Relaxed point defects in Be2SnGeP4 (I-4)

Each is one defect in a periodic cell, named by the atoms that it adds and removes. Nearby atoms may have rearranged, and its site needn't be the most stable one. Unless it was free, the lattice is the bulk crystal's, which may come from another functional.

Rh in place of one Sn atom (Be12Ge6P24RhSn5, charge +1), loosely relaxed in r2SCAN:
48
Lattice="2.6484 -7.9452 -5.3221 2.6484 7.9452 -5.3221 7.9452 -2.6484 5.3221" pbc="T T T"
Ge 7.942 0.02 -7.96
Be 5.264 -2.622 -7.946
P 3.894 -3.792 -6.706
P 6.619 -1.414 -6.579
P 3.989 1.445 -6.57
Be 2.668 -2.64 -5.361
Sn 5.298 -5.296 -5.314
Be 7.941 -2.648 -5.268
Rh 5.305 0.009 -5.337
Be 2.64 2.647 -5.263
P 3.907 -1.295 -4.07
P 6.704 1.316 -4.055
P 3.782 -6.709 -3.933
P 6.829 -3.906 -3.929
P 12.127 -3.89 -3.936
P 9.116 -1.407 -3.923
P 3.758 3.928 -3.91
Be 7.955 -5.312 -2.674
Ge 5.33 -2.618 -2.689
Be 2.675 0.034 -2.707
Be 7.929 -0.042 -2.69
Ge 5.253 2.629 -2.678
Be 7.932 5.288 -2.669
Be 2.694 -5.32 -2.639
Ge 10.618 -2.666 -2.621
P 9.339 -9.48 -1.382
P 6.575 -6.423 -1.375
P 9.336 -4.183 -1.38
P 4.057 -4.135 -1.402
P 1.287 -1.132 -1.421
P 6.553 -1.126 -1.38
P 4.029 1.116 -1.386
P 9.344 1.098 -1.415
P 6.517 4.167 -1.416
Be 5.279 -5.322 -0.061
Sn 7.979 -7.937 0.009
Sn 7.922 -2.674 0.004
Sn 2.648 -2.645 0.004
Be 0.023 -0.002 -0.025
Be 5.286 -0.006 -0.006
Sn 7.946 2.646 0.006
P 9.51 -6.541 1.418
P 6.39 -4.092 1.396
P 9.436 -1.251 1.388
P 4.153 -1.25 1.403
P 6.42 1.238 1.375
Ge 7.954 -5.305 2.658
Ge 7.924 -0.008 2.663

Rh in place of one Sn atom (Be12Ge6P24RhSn5, charge -3), loosely relaxed in r2SCAN:
48
Lattice="2.6484 -7.9452 -5.3221 2.6484 7.9452 -5.3221 7.9452 -2.6484 5.3221" pbc="T T T"
Be 5.318 -2.581 -7.963
Ge 7.921 -0.033 -7.97
Be 5.307 2.577 -7.95
P 3.908 -3.741 -6.717
P 6.502 -1.311 -6.615
P 4.098 1.329 -6.589
Sn 5.322 -5.288 -5.35
Be 7.855 -2.556 -5.338
Sn 10.571 -0.002 -5.315
Be 2.761 2.599 -5.311
Rh 5.311 -0.006 -5.186
P 3.793 -6.694 -3.965
P 3.76 -1.344 -4.04
P 6.834 1.347 -4.032
P 6.801 -3.852 -3.94
P 12.12 -3.88 -3.947
P 9.038 -1.397 -3.936
P 3.809 3.897 -3.898
Be 7.943 -5.28 -2.695
Ge 5.208 -2.576 -2.718
Be 2.67 -0.032 -2.704
Be 7.95 0.035 -2.714
Ge 5.395 2.598 -2.722
Ge 10.625 -2.601 -2.622
P 9.353 -9.451 -1.396
P 6.558 -6.408 -1.416
P 4.057 -4.2 -1.388
P 9.343 -4.186 -1.398
P 1.263 -1.131 -1.379
P 6.562 -1.093 -1.437
P 4.063 1.116 -1.427
P 9.403 1.101 -1.382
P 6.517 4.253 -1.399
Be 5.314 0.003 -0.06
Sn 7.969 2.695 -0.053
Be 5.306 -5.309 -0.009
Be 10.588 -5.312 0.007
Sn 2.672 -2.67 0
Sn 7.947 -2.624 -0.028
Be 0.01 -0.002 -0.012
P 6.435 1.271 1.337
P 9.486 -6.58 1.397
P 6.432 -4.052 1.373
P 4.212 -1.237 1.352
P 9.492 -1.239 1.379
Be 5.309 -2.635 2.636
Ge 7.962 0.027 2.638
Ge 7.971 -5.299 2.653

Rh in place of one Sn atom (Be12Ge6P24RhSn5, charge -2, atomic moments summing to 1.9 μB), relaxed in r2SCAN:
48
Lattice="2.6484 -7.9452 -5.3221 2.6484 7.9452 -5.3221 7.9452 -2.6484 5.3221" pbc="T T T"
Be 5.322 -2.624 -7.956
Be 5.284 2.617 -7.954
Ge 7.907 -0.049 -7.937
P 3.907 -3.776 -6.699
P 6.603 -1.449 -6.611
P 3.988 1.459 -6.61
Sn 5.308 -5.304 -5.309
Be 2.671 -2.626 -5.317
Be 7.913 -2.631 -5.339
Rh 5.299 0.004 -5.326
Sn 10.579 -0.001 -5.298
Be 2.677 2.63 -5.334
Be 7.918 2.603 -5.324
Sn 5.304 5.272 -5.311
P 3.858 -1.312 -4.037
P 6.739 1.31 -4.024
P 3.779 -6.71 -3.926
P 6.819 -3.888 -3.93
P 12.117 -3.888 -3.92
P 9.058 -1.416 -3.935
P 3.771 3.888 -3.921
Be 7.948 -5.299 -2.666
Ge 5.249 -2.615 -2.708
Be 2.689 -0.025 -2.702
Be 7.916 0.007 -2.706
Ge 5.334 2.61 -2.711
Ge 10.599 2.641 -2.66
Ge 10.629 -2.592 -2.614
P 9.34 -9.464 -1.377
P 6.55 -6.434 -1.39
P 4.054 -4.18 -1.386
P 9.354 -4.17 -1.388
P 1.272 -1.136 -1.387
P 6.552 -1.136 -1.399
P 4.049 1.123 -1.393
P 9.344 1.112 -1.392
P 6.528 4.185 -1.392
Sn 7.943 -2.654 -0.003
Be 0.01 -0.01 -0.004
Be 5.301 -0.012 -0.026
Sn 7.953 2.67 -0.011
P 9.482 -6.541 1.39
P 6.415 -4.07 1.382
P 4.172 -1.248 1.381
P 9.471 -1.247 1.387
P 6.431 1.245 1.372
Be 5.293 -2.655 2.651
Ge 7.952 0.001 2.663

Rh in place of one Sn atom (Be12Ge6P24RhSn5, atomic moments summing to 0.6 μB), loosely relaxed in r2SCAN:
48
Lattice="2.6484 -7.9452 -5.3221 2.6484 7.9452 -5.3221 7.9452 -2.6484 5.3221" pbc="T T T"
Be 5.277 -2.605 -7.929
Ge 7.936 0.014 -7.945
Be 5.333 2.604 -7.942
P 3.887 -3.789 -6.703
P 6.598 -1.371 -6.564
P 4.039 1.41 -6.55
Sn 5.305 -5.302 -5.331
Be 7.923 -2.636 -5.282
Sn 10.601 -0.007 -5.304
Be 2.672 2.638 -5.277
Rh 5.302 -0.012 -5.241
P 3.808 -1.361 -4.07
P 6.772 1.369 -4.099
P 3.789 -6.706 -3.937
P 6.815 -3.9 -3.936
P 12.121 -3.894 -3.931
P 9.107 -1.427 -3.911
P 3.766 3.932 -3.904
Be 7.953 -5.306 -2.682
Ge 5.283 -2.616 -2.714
Be 2.662 0.003 -2.711
Be 7.924 -0.017 -2.718
Ge 5.292 2.624 -2.71
Ge 10.634 -2.66 -2.595
P 9.341 -9.472 -1.378
P 6.58 -6.417 -1.381
P 9.331 -4.189 -1.381
P 4.061 -4.143 -1.394
P 1.276 -1.134 -1.401
P 6.54 -1.121 -1.411
P 4.038 1.116 -1.411
P 9.347 1.098 -1.409
P 6.518 4.174 -1.415
Be 5.317 -5.283 -0.046
Be 10.568 -5.333 -0.016
Sn 2.656 -2.647 0.009
Sn 7.934 -2.646 -0.016
Be 0.016 -0.005 -0.014
Be 5.286 -0.005 -0.025
Sn 7.946 2.653 -0.005
P 9.483 -6.579 1.426
P 6.426 -4.059 1.389
P 4.161 -1.237 1.401
P 9.451 -1.243 1.383
P 6.42 1.24 1.365
Ge 7.956 -5.305 2.661
Be 5.293 -2.651 2.65
Ge 7.929 -0.005 2.655

Hg in place of one Ge atom (Be12Ge5HgP24Sn6, charge -2), relaxed in r2SCAN:
48
Lattice="2.6484 -7.9452 -5.3221 2.6484 7.9452 -5.3221 7.9452 -2.6484 5.3221" pbc="T T T"
Be 5.298 -2.626 -8.022
Ge 7.945 -0.023 -7.984
Be 5.284 2.633 -7.968
P 3.936 -3.777 -6.701
P 6.704 -1.552 -6.713
P 3.894 1.526 -6.674
Sn 5.319 -5.358 -5.331
Be 2.664 -2.664 -5.337
Be 7.99 -2.613 -5.302
Sn 5.353 0.007 -5.316
Sn 10.589 -0.006 -5.319
Sn 5.244 5.285 -5.308
P 6.824 -3.899 -3.952
P 3.783 -1.406 -3.956
P 6.932 1.327 -4.025
P 3.638 3.971 -4.025
P 3.763 -6.701 -3.911
P 12.126 -3.87 -3.908
P 9.081 -1.383 -3.889
Be 7.975 -5.311 -2.705
Ge 5.285 -2.666 -2.668
Ge 10.609 -2.633 -2.65
Be 2.623 -0.032 -2.663
Be 7.938 -0.006 -2.697
Ge 10.563 2.632 -2.662
Hg 5.288 2.655 -2.64
Be 7.97 5.294 -2.617
P 9.373 -9.439 -1.384
P 6.591 -6.429 -1.433
P 4.034 -4.178 -1.375
P 9.352 -4.174 -1.387
P 1.23 -1.137 -1.417
P 6.537 -1.143 -1.389
P 9.277 1.128 -1.407
P 3.953 0.974 -1.308
P 6.638 4.293 -1.285
Be 5.327 -5.343 -0.05
Sn 7.941 -2.652 0.006
Be 5.248 -0.069 0.014
Be 0.01 -0.001 -0.007
Be 10.545 0.043 -0.043
Sn 7.943 2.701 0.004
P 9.463 -6.547 1.388
P 6.408 -4.065 1.371
P 4.167 -1.304 1.421
P 9.473 -1.237 1.372
P 6.434 1.23 1.353
Ge 7.966 0.025 2.655

Hg in place of one Ge atom (Be12Ge5HgP24Sn6, atomic moments summing to 1.1 μB), loosely relaxed in r2SCAN:
48
Lattice="2.6484 -7.9452 -5.3221 2.6484 7.9452 -5.3221 7.9452 -2.6484 5.3221" pbc="T T T"
Be 5.295 -2.631 -7.952
Ge 7.947 -0.006 -7.982
Be 5.286 2.641 -7.973
P 3.916 -3.773 -6.699
P 6.706 -1.531 -6.702
P 3.901 1.52 -6.69
Sn 5.278 -5.34 -5.318
Be 7.948 -2.643 -5.319
Sn 5.311 -0.003 -5.301
P 6.817 -3.91 -3.956
P 6.966 1.325 -4.04
P 3.649 4 -4.029
P 3.756 -6.71 -3.908
P 12.126 -3.889 -3.927
P 3.767 -1.415 -3.947
P 9.09 -1.413 -3.939
Be 7.965 -5.302 -2.699
Ge 5.287 -2.667 -2.679
Be 2.572 -0.058 -2.679
Be 7.946 -0.029 -2.653
Ge 10.572 2.63 -2.672
Ge 10.605 -2.651 -2.641
Hg 5.295 2.61 -2.531
P 9.388 -9.431 -1.378
P 6.582 -6.428 -1.414
P 4.041 -4.179 -1.384
P 9.344 -4.178 -1.394
P 1.211 -1.154 -1.397
P 6.531 -1.145 -1.399
P 9.307 1.124 -1.402
P 3.898 0.965 -1.334
P 6.683 4.326 -1.339
Sn 7.96 -7.941 0
Be 5.335 -5.298 -0.041
Be 10.593 -5.31 -0.016
Sn 2.646 -2.637 -0.004
Sn 7.948 -2.646 -0.011
Be 0.008 -0.008 -0.001
Be 5.261 -0.046 -0.007
Be 10.563 0.006 -0.017
Sn 7.943 2.669 0.001
P 9.469 -6.544 1.393
P 6.43 -4.047 1.371
P 4.175 -1.268 1.412
P 9.464 -1.243 1.375
P 6.418 1.234 1.353
Ge 7.961 0.028 2.645
Be 5.365 -2.606 2.665

Hg in place of one Ge atom (Be12Ge5HgP24Sn6, charge +2), loosely relaxed in r2SCAN:
48
Lattice="2.6484 -7.9452 -5.3221 2.6484 7.9452 -5.3221 7.9452 -2.6484 5.3221" pbc="T T T"
Be 5.293 2.665 -7.96
Be 5.024 -2.557 -7.886
P 6.847 -1.525 -6.882
P 3.889 1.486 -6.76
P 3.809 -3.795 -6.686
Be 2.671 -7.925 -5.325
Sn 5.243 -5.269 -5.301
Be 7.951 -2.578 -5.274
Sn 5.207 -0.065 -5.346
Sn 5.386 5.352 -5.161
P 7.061 1.187 -4.258
P 6.782 -3.857 -3.956
P 12.085 -3.914 -4.043
P 3.753 -6.673 -3.903
P 3.726 -1.446 -3.936
P 9.12 -1.416 -3.937
Ge 5.414 -7.818 -2.751
Hg 5.327 1.909 -2.75
P 4.519 4.518 -2.787
Be 7.979 -5.253 -2.741
Ge 10.589 -2.703 -2.697
Be 7.962 -0.095 -2.726
Ge 10.58 2.615 -2.665
Ge 5.258 -2.649 -2.641
Be 2.551 -0.101 -2.622
P 9.257 1.122 -1.462
P 6.483 4.449 -1.467
P 9.382 -9.443 -1.38
P 6.655 -6.362 -1.439
P 9.323 -4.167 -1.402
P 6.534 -1.12 -1.416
P 4.015 -4.183 -1.322
P 1.208 -1.23 -1.305
P 3.787 0.944 -1.214
Be 10.284 -0.29 -0.275
Be 5.392 -5.284 -0.103
Sn 7.836 2.651 -0.121
Sn 7.971 -7.928 -0.01
Be 10.523 -5.308 -0.004
Sn 7.918 -2.648 -0.012
Be 5.302 0.017 -0.04
P 6.398 1.28 1.319
P 9.463 -6.55 1.409
P 6.415 -4.057 1.396
P 9.468 -1.256 1.416
P 4.312 -1.154 1.392
Be 5.362 -2.568 2.635
Ge 7.909 0.032 2.603

Hg in place of one Ge atom (Be12Ge5HgP24Sn6, charge -1, atomic moments summing to 0.6 μB), loosely relaxed in r2SCAN:
48
Lattice="2.6484 -7.9452 -5.3221 2.6484 7.9452 -5.3221 7.9452 -2.6484 5.3221" pbc="T T T"
Be 5.317 -2.662 -7.988
Ge 7.947 -0.019 -7.981
Be 5.285 2.633 -7.979
P 3.928 -3.783 -6.702
P 6.715 -1.555 -6.708
P 3.887 1.528 -6.694
Sn 5.3 -5.353 -5.318
Be 2.663 -2.662 -5.337
Be 7.974 -2.632 -5.297
Sn 5.311 -0.005 -5.333
Sn 5.272 5.3 -5.331
P 6.927 1.34 -4.068
P 3.658 3.953 -4.067
P 3.759 -6.713 -3.908
P 6.82 -3.906 -3.95
P 12.141 -3.889 -3.906
P 3.774 -1.408 -3.949
P 9.071 -1.376 -3.916
Be 7.973 -5.305 -2.697
Ge 5.291 -2.661 -2.676
Ge 10.604 -2.639 -2.651
Be 2.615 -0.027 -2.666
Be 7.911 0.011 -2.667
Ge 10.568 2.638 -2.664
Hg 5.271 2.665 -2.569
P 9.38 -9.444 -1.381
P 6.587 -6.428 -1.424
P 4.038 -4.175 -1.393
P 9.351 -4.172 -1.388
P 1.229 -1.136 -1.415
P 6.527 -1.138 -1.387
P 9.279 1.135 -1.411
P 3.941 0.974 -1.301
P 6.668 4.285 -1.291
Be 5.333 -5.308 -0.059
Be 10.536 0.023 -0.054
Sn 7.955 -7.946 -0.004
Sn 7.946 -2.645 -0.003
Be 5.25 -0.059 0.027
Be 0.014 -0.01 -0.004
Sn 7.955 2.686 0.026
P 9.465 -6.541 1.391
P 6.419 -4.053 1.37
P 4.17 -1.299 1.429
P 9.471 -1.238 1.37
P 6.429 1.232 1.366
Be 5.339 -2.643 2.697
Ge 7.965 0.017 2.653

Hg in place of one Ge atom (Be12Ge5HgP24Sn6, charge +1, atomic moments summing to 0.6 μB), relaxed in r2SCAN:
48
Lattice="2.6484 -7.9452 -5.3221 2.6484 7.9452 -5.3221 7.9452 -2.6484 5.3221" pbc="T T T"
Ge 7.946 -0.009 -7.975
Be 5.284 2.638 -7.98
Be 5.299 -2.657 -7.93
P 3.906 -3.776 -6.699
P 6.708 -1.539 -6.705
P 3.897 1.527 -6.7
Sn 5.261 -5.339 -5.311
Be 7.923 -2.663 -5.314
Sn 5.298 0.006 -5.3
Be 2.664 7.927 -5.318
P 6.981 1.346 -4.066
P 9.093 -1.426 -3.964
P 3.651 3.996 -4.049
P 3.753 -6.72 -3.903
P 6.809 -3.916 -3.95
P 12.131 -3.896 -3.928
P 3.768 -1.409 -3.946
Be 7.969 -5.294 -2.694
Ge 5.285 -2.662 -2.681
Be 2.569 -0.046 -2.686
Ge 10.582 2.635 -2.667
Ge 10.607 -2.658 -2.627
Be 7.925 -0.012 -2.64
Hg 5.282 2.599 -2.538
P 9.392 -9.44 -1.372
P 6.585 -6.427 -1.416
P 4.041 -4.183 -1.4
P 9.34 -4.176 -1.392
P 1.22 -1.147 -1.395
P 6.525 -1.139 -1.404
P 9.309 1.125 -1.415
P 3.902 0.973 -1.334
P 6.693 4.311 -1.344
Sn 7.969 -7.938 -0.003
Be 5.343 -5.274 -0.042
Be 10.591 -5.307 -0.012
Sn 2.658 -2.637 -0.007
Sn 7.952 -2.635 -0.015
Be 5.261 -0.04 0.008
Be 10.557 0.003 -0.019
Sn 7.955 2.653 0.016
P 9.472 -6.54 1.396
P 6.444 -4.039 1.375
P 4.177 -1.268 1.42
P 9.465 -1.236 1.374
P 6.415 1.233 1.361
Ge 7.959 0.021 2.643
Be 5.363 -2.606 2.666

Cr in place of one Ge atom (Be12CrGe5P24Sn6, charge +2, atomic moments summing to 1.9 μB), relaxed in r2SCAN:
48
Lattice="2.6484 -7.9452 -5.3221 2.6484 7.9452 -5.3221 7.9452 -2.6484 5.3221" pbc="T T T"
Be 5.293 -0.014 -10.627
Be 5.281 -2.639 -7.974
Ge 7.935 -0.009 -7.967
Be 5.299 2.641 -7.982
P 3.894 -3.774 -6.714
P 6.678 -1.524 -6.711
P 3.904 1.515 -6.716
Sn 5.309 -5.289 -5.31
Be 2.643 -2.656 -5.301
Be 7.934 -2.646 -5.317
Sn 5.306 0.015 -5.291
Sn 10.584 -0.006 -5.302
Be 7.952 2.641 -5.319
Sn 5.291 5.273 -5.288
P 3.785 -6.718 -3.963
P 6.823 -3.887 -3.931
P 12.104 -3.897 -3.949
P 3.771 -1.417 -3.941
P 9.068 -1.421 -3.948
P 6.839 1.407 -3.911
P 3.774 3.877 -3.894
Be 7.949 -5.295 -2.663
Ge 5.293 -2.647 -2.653
Ge 10.599 -2.649 -2.667
Be 2.641 -0.03 -2.665
Be 7.964 -0.016 -2.656
Cr 5.312 2.634 -2.688
Ge 10.585 2.642 -2.65
P 4.063 1.148 -1.463
P 6.528 4.151 -1.452
P 6.551 -6.426 -1.408
P 4.046 -4.182 -1.402
P 9.349 -4.182 -1.401
P 1.249 -1.134 -1.396
P 6.548 -1.123 -1.39
P 9.343 1.114 -1.401
Sn 7.96 -2.647 0.012
Be 5.314 -0.019 0.026
Be 10.593 0.001 -0.003
Sn 7.937 2.648 -0.011
P 9.465 -6.542 1.376
P 6.436 -4.062 1.357
P 4.162 -1.235 1.373
P 9.471 -1.243 1.389
P 6.417 1.237 1.38
Be 5.309 -2.656 2.658
Ge 7.94 -0.003 2.664
P 6.688 -1.532 3.92

Cr in place of one Ge atom (Be12CrGe5P24Sn6, atomic moments summing to 1.9 μB), relaxed in r2SCAN:
48
Lattice="2.6484 -7.9452 -5.3221 2.6484 7.9452 -5.3221 7.9452 -2.6484 5.3221" pbc="T T T"
Be 5.284 -2.641 -7.964
Ge 7.942 -0.002 -7.986
P 3.894 -3.783 -6.707
P 6.689 -1.514 -6.697
P 3.904 1.515 -6.702
Sn 5.307 -5.306 -5.338
Be 7.934 -2.648 -5.325
Sn 5.303 0.012 -5.291
Sn 10.592 -0.001 -5.316
Sn 5.297 5.288 -5.305
P 3.78 -6.707 -3.947
P 6.813 -3.898 -3.939
P 12.111 -3.899 -3.943
P 3.769 -1.416 -3.941
P 9.067 -1.41 -3.941
P 6.834 1.411 -3.911
P 3.775 3.888 -3.908
Be 2.654 -5.304 -2.669
Be 7.949 -5.305 -2.679
Ge 5.289 -2.655 -2.663
Ge 10.596 -2.652 -2.657
Be 2.638 -0.021 -2.678
Cr 5.307 2.646 -2.677
Ge 10.595 2.644 -2.657
Be 7.958 -0.015 -2.647
P 9.339 -9.467 -1.381
P 6.552 -6.429 -1.391
P 4.047 -4.178 -1.379
P 9.345 -4.178 -1.39
P 1.256 -1.137 -1.377
P 6.551 -1.144 -1.384
P 4.065 1.137 -1.422
P 9.343 1.124 -1.385
P 6.534 4.162 -1.412
Be 5.31 -5.305 -0.021
Be 10.59 -5.311 -0.012
Sn 7.949 -2.66 0
Be 5.297 -0.016 -0.018
Be 10.59 -0.003 -0.01
Sn 7.933 2.65 -0.011
P 9.466 -6.545 1.39
P 6.431 -4.062 1.383
P 4.173 -1.244 1.388
P 9.463 -1.249 1.38
P 6.419 1.232 1.369
Be 5.305 -2.648 2.647
Ge 7.94 -0.005 2.653
Be 7.945 -2.657 5.31

Cr in place of one Ge atom (Be12CrGe5P24Sn6, charge -2, atomic moments summing to 3.1 μB), loosely relaxed in r2SCAN:
48
Lattice="2.6484 -7.9452 -5.3221 2.6484 7.9452 -5.3221 7.9452 -2.6484 5.3221" pbc="T T T"
Be 5.332 -2.684 -7.99
Ge 7.937 -0.028 -7.983
Be 5.288 2.637 -7.972
P 3.927 -3.777 -6.691
P 6.704 -1.545 -6.688
P 3.891 1.524 -6.685
Sn 5.32 -5.36 -5.331
Be 7.992 -2.628 -5.317
Sn 5.353 0.038 -5.299
Sn 10.592 -0.002 -5.324
Sn 5.252 5.243 -5.277
P 6.822 -3.89 -3.956
P 3.774 -1.392 -3.963
P 6.848 1.451 -3.99
P 3.752 -6.714 -3.914
P 12.15 -3.901 -3.917
P 9.071 -1.37 -3.908
P 3.756 3.825 -3.945
Be 7.966 -5.305 -2.713
Ge 5.282 -2.649 -2.679
Ge 10.618 -2.637 -2.67
Be 2.614 -0.036 -2.655
Be 7.915 0.041 -2.682
Ge 10.563 2.633 -2.655
Cr 5.316 2.625 -2.591
Be 7.97 5.297 -2.631
P 9.37 -9.45 -1.386
P 6.585 -6.432 -1.43
P 4.046 -4.174 -1.387
P 9.349 -4.165 -1.401
P 1.239 -1.159 -1.39
P 6.529 -1.125 -1.391
P 3.971 1.057 -1.376
P 9.291 1.125 -1.384
P 6.601 4.235 -1.352
Be 5.334 -5.323 -0.056
Be 10.6 -5.299 -0.021
Sn 7.938 -2.646 -0.008
Be 0.011 -0.013 -0.008
Be 5.233 -0.034 -0.01
Be 10.556 0.018 -0.024
Sn 7.924 2.706 -0.009
P 6.422 1.231 1.347
P 9.465 -6.539 1.385
P 6.413 -4.056 1.367
P 4.168 -1.291 1.407
P 9.464 -1.251 1.374
Ge 7.96 0.022 2.654

Cr in place of one Ge atom (Be12CrGe5P24Sn6, charge -1, atomic moments summing to 2.6 μB), relaxed in r2SCAN:
48
Lattice="2.6484 -7.9452 -5.3221 2.6484 7.9452 -5.3221 7.9452 -2.6484 5.3221" pbc="T T T"
Be 5.308 -2.654 -7.982
Ge 7.95 -0.003 -7.979
Be 5.299 2.639 -7.978
P 3.907 -3.768 -6.712
P 6.692 -1.509 -6.693
P 3.905 1.515 -6.685
Sn 5.304 -5.341 -5.365
Be 7.969 -2.644 -5.35
Sn 5.328 0.029 -5.27
Be 2.646 2.654 -5.316
Sn 5.277 5.26 -5.274
P 6.812 -3.904 -3.97
P 3.764 -1.417 -3.954
P 3.777 -6.704 -3.929
P 12.12 -3.896 -3.93
P 9.071 -1.401 -3.932
P 6.831 1.452 -3.911
P 3.784 3.847 -3.89
Be 7.949 -5.304 -2.7
Ge 5.283 -2.663 -2.681
Ge 10.604 -2.645 -2.655
Be 2.58 -0.073 -2.665
Be 7.938 0.009 -2.667
Ge 10.568 2.621 -2.656
Cr 5.308 2.634 -2.538
P 9.385 -9.431 -1.387
P 6.565 -6.42 -1.395
P 4.048 -4.176 -1.375
P 9.341 -4.174 -1.4
P 1.224 -1.181 -1.374
P 6.535 -1.143 -1.401
P 3.962 1.035 -1.437
P 9.323 1.107 -1.375
P 6.623 4.251 -1.432
Sn 7.948 -7.948 0.002
Be 5.312 -5.313 -0.013
Be 10.591 -5.31 -0.023
Sn 7.942 -2.65 -0.013
Be 0.009 -0.009 -0.006
Be 5.256 -0.022 -0.039
Sn 7.933 2.686 -0.029
P 6.415 1.242 1.34
P 9.467 -6.545 1.392
P 6.43 -4.052 1.376
P 4.175 -1.251 1.394
P 9.462 -1.259 1.377
Ge 7.957 0.025 2.634
Be 5.361 -2.605 2.661

Cr in place of one Ge atom (Be12CrGe5P24Sn6, charge +1, atomic moments summing to 1.3 μB), relaxed in r2SCAN:
48
Lattice="2.6484 -7.9452 -5.3221 2.6484 7.9452 -5.3221 7.9452 -2.6484 5.3221" pbc="T T T"
Be 5.281 -2.649 -7.966
Ge 7.936 -0.012 -7.969
Be 5.297 2.639 -7.983
P 3.891 -3.787 -6.711
P 6.681 -1.53 -6.699
P 3.9 1.506 -6.707
Sn 5.302 -5.304 -5.314
Be 7.931 -2.653 -5.312
Sn 5.303 0.008 -5.29
Sn 10.584 -0.011 -5.307
Sn 5.287 5.268 -5.289
P 3.778 -6.726 -3.953
P 6.816 -3.901 -3.929
P 12.106 -3.904 -3.941
P 3.771 -1.424 -3.943
P 9.065 -1.423 -3.938
P 6.829 1.403 -3.907
P 3.774 3.867 -3.889
Be 7.943 -5.31 -2.668
Ge 5.284 -2.661 -2.656
Ge 10.594 -2.66 -2.66
Be 2.631 -0.042 -2.675
Be 7.957 -0.023 -2.652
Cr 5.314 2.635 -2.673
Ge 10.585 2.635 -2.653
P 4.061 1.145 -1.458
P 9.335 -9.479 -1.384
P 6.547 -6.437 -1.389
P 4.042 -4.185 -1.382
P 9.343 -4.189 -1.394
P 1.247 -1.147 -1.38
P 6.543 -1.138 -1.389
P 9.338 1.111 -1.392
P 6.53 4.15 -1.436
Be 5.303 -5.308 -0.014
Be 10.585 -5.317 0.008
Sn 7.948 -2.663 0.014
Be 5.307 -0.026 0.012
Be 10.586 -0.008 -0.001
Sn 7.937 2.644 -0.008
Be 10.587 5.274 -0.003
P 9.463 -6.551 1.388
P 6.425 -4.069 1.375
P 9.459 -1.254 1.39
P 4.161 -1.245 1.383
P 6.415 1.232 1.378
Be 5.31 -2.655 2.651
Ge 7.932 -0.013 2.662

Co in place of one Sn atom (Be12CoGe6P24Sn5, charge -1, atomic moments summing to 1.8 μB), loosely relaxed in r2SCAN:
48
Lattice="2.6484 -7.9452 -5.3221 2.6484 7.9452 -5.3221 7.9452 -2.6484 5.3221" pbc="T T T"
Be 5.292 -2.606 -7.964
Be 5.302 2.61 -7.965
Ge 7.911 -0.013 -7.947
P 3.898 -3.765 -6.707
P 6.542 -1.362 -6.609
P 4.059 1.367 -6.609
Sn 5.306 -5.295 -5.328
Be 2.674 -2.614 -5.315
Be 7.874 -2.599 -5.298
Co 5.303 0.002 -5.295
Sn 10.591 0.001 -5.303
Be 2.714 2.597 -5.293
Be 7.921 2.603 -5.327
Sn 5.296 5.276 -5.316
P 3.894 -1.301 -4.061
P 6.726 1.287 -4.054
P 3.785 -6.702 -3.942
P 6.804 -3.882 -3.922
P 12.103 -3.894 -3.949
P 9.08 -1.411 -3.919
P 3.788 3.889 -3.9
Be 7.952 -5.295 -2.669
Ge 5.252 -2.6 -2.694
Be 2.689 -0.026 -2.704
Be 7.925 0.002 -2.695
Ge 5.34 2.589 -2.709
Ge 10.603 2.635 -2.657
Be 7.926 5.289 -2.669
Ge 10.635 -2.622 -2.626
P 9.334 -9.47 -1.383
P 6.555 -6.421 -1.389
P 4.055 -4.173 -1.39
P 9.351 -4.169 -1.392
P 1.272 -1.132 -1.396
P 6.549 -1.13 -1.389
P 4.048 1.123 -1.397
P 9.371 1.083 -1.39
P 6.492 4.19 -1.4
Sn 7.93 -2.665 0.002
Be 0.011 -0.005 -0.019
Be 5.298 -0.003 -0.015
Sn 7.945 2.653 -0.035
P 9.488 -6.545 1.394
P 6.407 -4.08 1.394
P 9.468 -1.26 1.386
P 4.153 -1.24 1.392
P 6.434 1.244 1.378
Ge 7.953 -0.005 2.665

Co in place of one Sn atom (Be12CoGe6P24Sn5, charge +1), relaxed in r2SCAN:
48
Lattice="2.6484 -7.9452 -5.3221 2.6484 7.9452 -5.3221 7.9452 -2.6484 5.3221" pbc="T T T"
Be 5.261 -2.606 -7.93
Ge 7.919 0.023 -7.941
Be 5.348 2.619 -7.948
P 3.896 -3.792 -6.703
P 6.557 -1.349 -6.521
P 4.049 1.374 -6.504
Be 2.673 -2.63 -5.357
Be 7.913 2.609 -5.391
Sn 5.301 -5.299 -5.314
Be 7.935 -2.645 -5.272
Co 5.31 0.007 -5.334
Be 2.652 2.639 -5.269
P 3.971 -1.234 -4.135
P 6.642 1.257 -4.121
P 3.778 -6.706 -3.934
P 6.832 -3.907 -3.931
P 12.127 -3.894 -3.944
P 9.129 -1.417 -3.918
P 3.752 3.933 -3.907
Be 7.957 -5.314 -2.675
Ge 5.332 -2.597 -2.715
Be 2.68 0.033 -2.717
Be 7.925 -0.049 -2.701
Ge 5.253 2.609 -2.703
Be 7.923 5.283 -2.669
Ge 10.643 -2.669 -2.602
P 9.337 -9.48 -1.384
P 6.575 -6.424 -1.373
P 9.337 -4.182 -1.378
P 4.062 -4.123 -1.412
P 1.29 -1.136 -1.43
P 6.552 -1.125 -1.385
P 4.028 1.113 -1.393
P 9.344 1.089 -1.421
P 6.505 4.156 -1.428
Sn 7.983 -7.932 0.018
Sn 7.913 -2.679 0.005
Sn 2.649 -2.645 0.005
Be 0.024 -0.002 -0.031
Be 5.281 -0.009 -0.003
Sn 7.942 2.643 -0.004
P 9.521 -6.54 1.428
P 6.376 -4.101 1.391
P 9.439 -1.254 1.38
P 4.14 -1.244 1.419
P 6.421 1.238 1.375
Ge 7.949 -5.308 2.652
Ge 7.924 -0.01 2.661
